Relaxed structures: MnBi2Te4

In MnBi2Te4, one Bi atom in 8 (6-fold site) was replaced by Ti, Sn or Pb. All runs used one cell of 28 atoms, in which the atoms and the lattice relaxed.

MnBi2Te4 (P-1), spin-polarized, not the ground state, relaxed in PBEsol:
{"group": "P-1", "cell": {"a": 4.28, "b": 7.31, "c": 14.543, "alpha": 87.75, "beta": 81.55, "gamma": 73.02}, "sites": [["Bi", "2i", 0.1552, 0.0642, 0.626], ["Bi", "2i", 0.2067, 0.4444, 0.1413], ["Mn", "1a", 0, 0, 0], ["Mn", "1h", 0.5, 0.5, 0.5], ["Te", "2i", 0.1539, 0.2547, 0.4367], ["Te", "2i", 0.1598, 0.8576, 0.8236], ["Te", "2i", 0.3917, 0.2646, 0.9529], ["Te", "2i", 0.4839, 0.3531, 0.6805]]}

Ti substituting for Bi (6-fold site) in MnBi2Te4 (P-1), 1 in 8, spin-polarized, not the ground state, relaxed in PBEsol:
28
Lattice="-6.8943 2.124 0.025 0.0004 8.4981 -0.0057 0.022 -2.115 -14.229" pbc="T T T"
Mn -6.852 4.271 -14.205
Mn -6.847 0.028 -14.07
Te -5.018 2.156 -13.5
Te -5.028 6.382 -13.52
Bi -3.013 -0.012 -12.098
Bi -3.033 4.299 -12.069
Te -0.931 2.147 -11.7
Te -0.845 6.391 -11.503
Te -4.65 1.914 -9.679
Te -4.662 6.571 -9.654
Bi -6.415 4.232 -8.896
Ti -6.585 8.492 -8.929
Te -1.65 4.391 -8.176
Te -1.635 -0.159 -8.122
Mn -3.394 2.089 -7.224
Mn -3.458 6.381 -7.149
Te -5.246 8.492 -6.458
Te -5.051 4.238 -6.184
Bi -0.425 4.255 -5.378
Bi -0.378 -0.019 -5.323
Te -2.437 2.097 -4.625
Te -2.427 6.384 -4.551
Te -5.925 6.39 -2.517
Te -5.947 2.137 -2.435
Bi -3.821 4.262 -1.994
Bi -3.796 8.521 -2.009
Te -1.791 2.116 -0.607
Te -1.817 6.416 -0.563

Ti substituting for Bi (6-fold site) in MnBi2Te4 (P-1), 1 in 8, spin-polarized, not the ground state, relaxed in r2SCAN:
28
Lattice="-7.0852 2.1624 0.0588 0.0077 8.6751 -0.0008 0.0863 -2.1675 -14.7126" pbc="T T T"
Mn -6.974 4.345 -14.644
Mn -6.963 0.015 -14.531
Te -5.043 2.184 -13.918
Te -5.051 6.512 -13.932
Bi -2.924 0.001 -12.587
Bi -2.903 4.378 -12.566
Te -0.892 2.178 -12.084
Te -0.839 6.524 -11.893
Te -4.771 1.964 -9.956
Te -4.791 6.679 -9.965
Bi -6.503 4.323 -9.145
Ti -6.683 8.654 -9.14
Te -1.586 4.483 -8.389
Te -1.561 -0.163 -8.341
Mn -3.585 2.092 -7.409
Mn -3.539 6.521 -7.395
Te -5.381 8.641 -6.62
Te -5.226 4.322 -6.435
Bi -0.411 -0.04 -5.564
Bi -0.467 4.344 -5.607
Te -2.4 2.134 -4.837
Te -2.395 6.508 -4.745
Te -6.068 6.514 -2.553
Te -6.083 2.184 -2.501
Bi -4.054 4.348 -1.936
Bi -4.022 8.693 -1.938
Te -1.878 2.148 -0.604
Te -1.884 6.551 -0.58

Ti substituting for Bi (6-fold site) in MnBi2Te4 (P-1), 1 in 8, spin-polarized, not the ground state, relaxed in HSE06:
28
Lattice="-7.1077 2.1518 0.0634 0.0084 8.6346 0.0297 0.0798 -2.2086 -14.7709" pbc="T T T"
Mn -6.993 4.287 -14.68
Mn -6.978 -0.02 -14.585
Te -5.035 2.136 -13.957
Te -5.051 6.441 -13.962
Bi -2.921 -0.047 -12.639
Bi -2.889 4.304 -12.605
Te -0.913 2.114 -12.108
Te -0.866 6.449 -11.904
Te -4.803 1.91 -10.015
Te -4.836 6.612 -10.003
Bi -6.509 4.257 -9.165
Ti -6.714 8.586 -9.149
Te -1.59 4.407 -8.386
Te -1.548 -0.213 -8.345
Mn -3.618 2.05 -7.436
Mn -3.583 6.447 -7.399
Te -5.425 8.556 -6.629
Te -5.275 4.245 -6.462
Bi -0.436 -0.083 -5.584
Bi -0.488 4.297 -5.629
Te -2.397 2.075 -4.858
Te -2.395 6.42 -4.74
Te -6.072 2.21 -2.506
Te -6.056 6.518 -2.545
Bi -4.079 4.371 -1.907
Bi -4.048 8.693 -1.892
Te -1.891 2.152 -0.577
Te -1.897 6.542 -0.543

Sn substituting for Bi (6-fold site) in MnBi2Te4 (P-1), 1 in 8, spin-polarized, not the ground state, relaxed in PBEsol:
28
Lattice="-6.9668 2.1231 -0.0363 0.0064 8.5132 -0.0201 -0.0991 -2.0943 -14.3085" pbc="T T T"
Mn -0.102 -2.088 -14.275
Te -5.231 2.169 -13.653
Te -5.227 6.421 -13.686
Bi -3.194 0.029 -12.274
Bi -3.186 4.324 -12.261
Te -1.081 2.173 -11.796
Te -1.057 6.432 -11.765
Te -4.583 2.086 -9.763
Te -4.571 6.424 -9.773
Bi -6.565 4.265 -9.014
Sn -6.579 8.513 -8.965
Te -1.825 0.008 -8.085
Te -1.843 4.254 -8.087
Mn -3.524 2.118 -7.219
Mn -3.532 6.409 -7.218
Te -5.208 4.27 -6.298
Te -5.199 8.525 -6.285
Bi -0.47 0.007 -5.366
Bi -0.471 4.278 -5.384
Te -2.508 2.149 -4.619
Te -2.502 6.406 -4.621
Te -5.99 6.371 -2.572
Te -6.002 2.127 -2.546
Bi -3.873 8.51 -2.098
Bi -3.866 4.247 -2.05
Te -1.835 2.125 -0.691
Te -1.839 6.392 -0.684
Mn -0.007 4.264 -0.016

Sn substituting for Bi (6-fold site) in MnBi2Te4 (P-1), 1 in 8, spin-polarized, not the ground state, relaxed in r2SCAN:
28
Lattice="-7.1297 2.1613 0.0105 0.0097 8.6763 -0.0363 0.0046 -2.1087 -14.8882" pbc="T T T"
Mn -0.012 -2.092 -14.858
Te -5.212 2.239 -14.183
Te -5.205 6.573 -14.214
Bi -3.037 0.073 -12.863
Bi -3.029 4.448 -12.873
Te -1.011 2.25 -12.278
Te -0.988 6.59 -12.251
Te -4.689 2.114 -10.085
Te -4.691 6.558 -10.121
Bi -6.588 4.35 -9.308
Sn -6.602 8.685 -9.238
Te -1.753 4.353 -8.372
Te -1.738 0.007 -8.342
Mn -3.543 2.166 -7.482
Mn -3.562 6.54 -7.498
Te -5.333 4.353 -6.593
Te -5.329 8.691 -6.579
Bi -0.488 4.37 -5.654
Bi -0.487 0.013 -5.615
Te -2.445 2.201 -4.83
Te -2.438 6.536 -4.832
Te -6.136 2.166 -2.605
Te -6.129 6.497 -2.642
Bi -4.098 4.329 -2.005
Bi -4.092 8.666 -2.044
Te -1.928 2.168 -0.699
Te -1.922 6.519 -0.708
Mn -0.005 4.344 -0.019

Pb substituting for Bi (6-fold site) in MnBi2Te4 (P-1), 1 in 8, spin-polarized, not the ground state, relaxed in PBEsol:
28
Lattice="-6.9824 2.1296 -0.045 0.0045 8.5331 -0.0242 -0.1147 -2.0923 -14.3321" pbc="T T T"
Te -5.276 2.18 -13.687
Te -5.26 6.455 -13.72
Bi -3.218 0.052 -12.312
Bi -3.218 4.339 -12.3
Te -1.095 2.195 -11.828
Te -1.1 6.457 -11.846
Te -4.538 2.161 -9.788
Te -4.53 6.383 -9.804
Bi -6.574 4.281 -9.048
Pb -6.602 8.54 -9.017
Te -1.877 0.045 -8.074
Te -1.861 4.236 -8.055
Mn -3.56 2.129 -7.209
Mn -3.55 6.426 -7.229
Te -5.242 4.275 -6.322
Te -5.205 8.555 -6.232
Bi -0.489 0.002 -5.381
Bi -0.48 4.291 -5.382
Te -2.521 2.162 -4.618
Te -2.518 6.41 -4.638
Te -6.014 2.129 -2.568
Te -5.999 6.383 -2.571
Bi -3.878 4.252 -2.06
Bi -3.892 8.526 -2.112
Te -1.843 2.138 -0.704
Te -1.846 6.397 -0.709
Mn -0.012 0.006 -0.001
Mn -0.005 4.275 -0.016

Pb substituting for Bi (6-fold site) in MnBi2Te4 (P-1), 1 in 8, spin-polarized, not the ground state, relaxed in r2SCAN:
28
Lattice="-7.1359 2.1587 -0.0099 0.0239 8.7106 -0.096 -0.0098 -2.0172 -14.9186" pbc="T T T"
Te -5.212 6.714 -14.306
Te -5.241 2.355 -14.239
Bi -3.047 4.597 -12.962
Bi -3.049 0.225 -12.938
Te -1.013 6.745 -12.404
Te -1.015 2.39 -12.348
Te -4.615 6.516 -10.195
Te -4.602 2.214 -10.102
Bi -6.562 4.393 -9.386
Pb -6.628 8.736 -9.392
Te -1.779 4.365 -8.359
Te -1.818 0.085 -8.329
Mn -3.56 6.597 -7.556
Mn -3.567 2.209 -7.482
Te -5.349 4.382 -6.651
Te -5.313 8.758 -6.591
Bi -0.48 4.443 -5.684
Bi -0.501 0.043 -5.642
Te -2.457 2.268 -4.86
Te -2.441 6.603 -4.907
Te -6.119 6.505 -2.682
Te -6.14 2.16 -2.635
Bi -4.096 8.677 -2.109
Bi -4.095 4.322 -2.027
Te -1.923 6.536 -0.778
Te -1.931 2.191 -0.743
Mn -0.002 4.382 -0.053
Mn -0.021 0.021 -0.006
